Relaxed structures from a DFT study of SiHMe3 adsorbed on a free monolayer of MoS2

They can include metastable forms and reference structures, such as a clean host or a free molecule. Learned potentials proposed many of the starting structures, and made any amorphous part.

A slab (C3H10Mo16S32Si), relaxed in r2SCAN+rVV10 with the first atom held:
62
Lattice="12.6927 0 0 -6.3464 10.9922 0 0 0 24" pbc="T T F"
S 1.587 0.916 5
S 4.761 0.916 5
S 7.934 0.916 5
S 11.106 0.916 5.001
S 0.001 3.663 5.001
S 3.175 3.665 5
S 6.347 3.664 5
S 9.52 3.664 5.001
S -1.586 6.412 5
S 1.588 6.412 5.001
S 4.761 6.412 5.002
S 7.933 6.412 5
S -3.172 9.16 5
S 0.001 9.16 5
S 3.174 9.159 5
S 6.347 9.16 5
Mo 0.001 1.831 6.556
Mo 3.174 1.832 6.555
Mo 6.347 1.832 6.555
Mo 9.52 1.832 6.557
Mo -1.585 4.58 6.556
Mo 1.588 4.58 6.556
Mo 4.761 4.58 6.557
Mo 7.933 4.581 6.555
Mo -3.172 7.328 6.556
Mo 0.001 7.328 6.556
Mo 3.174 7.328 6.557
Mo 6.347 7.328 6.556
Mo -4.759 10.076 6.555
Mo -1.586 10.076 6.555
Mo 1.588 10.076 6.555
Mo 4.76 10.075 6.555
S 1.59 0.915 8.11
S 4.761 0.916 8.111
S 7.932 0.915 8.111
S 11.106 0.914 8.11
S 0.003 3.664 8.11
S 3.174 3.663 8.112
S 6.348 3.663 8.112
S 9.519 3.666 8.11
S -1.586 6.413 8.111
S 1.587 6.412 8.112
S 4.761 6.412 8.112
S 7.934 6.412 8.112
S -3.172 9.16 8.111
S 0.001 9.16 8.111
S 3.174 9.161 8.112
S 6.347 9.161 8.112
H -0.004 1.793 10.52
H 9.525 1.912 10.51
H -1.485 4.519 10.613
C -0.072 1.716 11.609
C 9.551 1.886 11.603
C -1.463 4.448 11.704
H -0.128 0.653 11.86
H 9.455 0.842 11.91
H 0.857 2.111 12.026
H 8.671 2.424 11.964
H -0.539 4.921 12.047
H -2.302 5.03 12.09
Si 11.132 2.657 12.241
H 11.126 2.597 13.732

A slab (C3H10Mo16S32Si), relaxed in r2SCAN+rVV10 with the first atom held:
62
Lattice="12.6927 0 0 -6.3464 10.9922 0 0 0 24" pbc="T T F"
S 1.587 0.916 5
S 4.761 0.917 4.999
S 7.934 0.916 4.998
S 11.108 0.916 4.999
S 0.001 3.665 5
S 3.174 3.665 5
S 6.347 3.665 4.999
S 9.52 3.666 4.999
S -1.587 6.412 4.999
S 1.588 6.412 4.999
S 4.76 6.413 5
S 7.933 6.413 5
S -3.173 9.161 4.999
S 0.001 9.161 4.998
S 3.174 9.161 4.999
S 6.347 9.161 5
Mo 0.001 1.833 6.555
Mo 3.173 1.833 6.554
Mo 6.348 1.833 6.554
Mo 9.521 1.833 6.552
Mo -1.586 4.581 6.555
Mo 1.587 4.581 6.555
Mo 4.76 4.581 6.555
Mo 7.934 4.581 6.555
Mo -3.172 7.329 6.555
Mo 0.001 7.328 6.552
Mo 3.174 7.329 6.555
Mo 6.347 7.329 6.556
Mo -4.759 10.077 6.555
Mo -1.586 10.076 6.554
Mo 1.587 10.077 6.555
Mo 4.76 10.077 6.555
S 1.587 0.917 8.111
S 4.761 0.917 8.108
S 7.936 0.918 8.107
S 11.106 0.917 8.11
S 0.001 3.665 8.111
S 3.174 3.665 8.111
S 6.347 3.665 8.11
S 9.52 3.664 8.11
S -1.585 6.413 8.11
S 1.587 6.414 8.11
S 4.76 6.413 8.111
S 7.934 6.412 8.111
S -3.173 9.16 8.11
S 0.001 9.159 8.107
S 3.173 9.161 8.111
S 6.346 9.161 8.111
H 6.287 1.802 10.63
H -1.582 10.166 10.616
H 1.486 10.146 10.66
H -1.027 8.771 11.541
C -1.098 9.862 11.546
C 6.783 1.526 11.564
H 7.763 2.009 11.573
Si 0.583 10.661 11.734
H 6.195 1.945 12.384
H -1.758 10.149 12.369
C 1.334 10.215 13.387
H 1.442 9.134 13.495
H 2.324 10.661 13.506
H 0.708 10.571 14.209

A slab (C3H10Mo16S32Si), relaxed in r2SCAN+rVV10 with the first atom held:
62
Lattice="12.6927 0 0 -6.3464 10.9922 0 0 0 24" pbc="T T F"
S 1.587 0.916 5
S 4.761 0.917 4.999
S 7.934 0.917 5
S 11.107 0.917 4.999
S 0 3.666 5.001
S 3.174 3.666 5.001
S 6.347 3.666 5.001
S 9.52 3.666 5.001
S -1.587 6.414 5.002
S 1.587 6.413 5.002
S 4.761 6.413 5.002
S 7.934 6.414 5.002
S -3.174 9.161 5.001
S 0.001 9.161 5.001
S 3.173 9.161 5
S 6.348 9.161 5.001
Mo 0 1.834 6.554
Mo 3.175 1.833 6.554
Mo 6.347 1.833 6.555
Mo 9.52 1.833 6.555
Mo -1.586 4.582 6.557
Mo 1.587 4.581 6.556
Mo 4.761 4.581 6.557
Mo 7.934 4.582 6.557
Mo -3.173 7.33 6.557
Mo 0.001 7.329 6.557
Mo 3.174 7.329 6.557
Mo 6.347 7.33 6.556
Mo -4.76 10.077 6.558
Mo -1.586 10.077 6.555
Mo 1.587 10.077 6.556
Mo 4.761 10.077 6.554
S 1.587 0.919 8.106
S 4.762 0.916 8.109
S 7.934 0.917 8.111
S 11.106 0.916 8.11
S 0.001 3.665 8.112
S 3.174 3.664 8.112
S 6.347 3.664 8.112
S 9.52 3.665 8.112
S -1.586 6.414 8.113
S 1.587 6.413 8.112
S 4.761 6.413 8.112
S 7.933 6.414 8.113
S -3.172 9.162 8.114
S 0 9.162 8.111
S 3.174 9.162 8.111
S 6.345 9.161 8.112
H -4.843 10.132 10.639
H 3.16 1.726 10.67
H 0.109 1.871 10.662
H 4.018 0.48 11.578
H 11.829 0.733 11.595
C 3.141 1.132 11.587
C 0.076 1.29 11.586
Si 1.554 0.152 11.736
H 3.247 1.822 12.428
H 0.051 1.998 12.419
C -4.842 10.233 13.368
H -3.995 9.551 13.467
H 6.937 9.644 13.466
H -4.806 10.932 14.207

A slab (C3H10Mo16S32Si), relaxed in r2SCAN+rVV10 with the first atom held:
62
Lattice="12.6927 0 0 -6.3464 10.9922 0 0 0 24" pbc="T T F"
S 1.587 0.916 5
S 4.761 0.916 5.002
S 7.934 0.916 5.004
S 11.106 0.916 5.002
S 0.001 3.664 5.002
S 3.174 3.664 5.002
S 6.347 3.663 5.002
S 9.52 3.663 5.003
S -1.586 6.412 5
S 1.587 6.411 5.002
S 4.76 6.412 5
S 7.934 6.411 5
S -3.172 9.16 5
S 0.001 9.16 5.002
S 3.173 9.16 5.002
S 6.346 9.16 5
Mo 0.001 1.831 6.556
Mo 3.174 1.831 6.556
Mo 6.347 1.832 6.559
Mo 9.52 1.832 6.559
Mo -1.587 4.58 6.557
Mo 1.587 4.58 6.558
Mo 4.761 4.58 6.556
Mo 7.934 4.58 6.557
Mo -3.173 7.328 6.555
Mo 0 7.328 6.557
Mo 3.175 7.328 6.556
Mo 6.348 7.328 6.554
Mo -4.759 10.075 6.554
Mo -1.586 10.076 6.557
Mo 1.587 10.075 6.559
Mo 4.761 10.076 6.557
S 1.587 0.913 8.111
S 4.759 0.915 8.114
S 7.934 0.916 8.114
S 11.108 0.915 8.114
S -0.001 3.662 8.111
S 3.176 3.663 8.11
S 6.347 3.665 8.114
S 9.521 3.665 8.114
S -1.589 6.413 8.111
S 1.587 6.414 8.111
S 4.763 6.413 8.111
S 7.934 6.413 8.111
S -3.174 9.159 8.111
S 0 9.159 8.114
S 3.175 9.159 8.114
S 6.348 9.159 8.111
H 0.029 5.463 10.549
H 1.615 2.771 10.568
H 3.157 5.484 10.555
C 0.054 5.452 11.642
C 3.122 5.482 11.648
C 1.615 2.81 11.66
H 0.737 2.26 12.008
H 2.503 2.279 12.009
H -0.853 4.95 11.986
H 4.038 5.004 12.005
H 0.013 6.489 11.982
H 3.135 6.523 11.98
Si 1.596 4.585 12.253
H 1.592 4.594 13.745
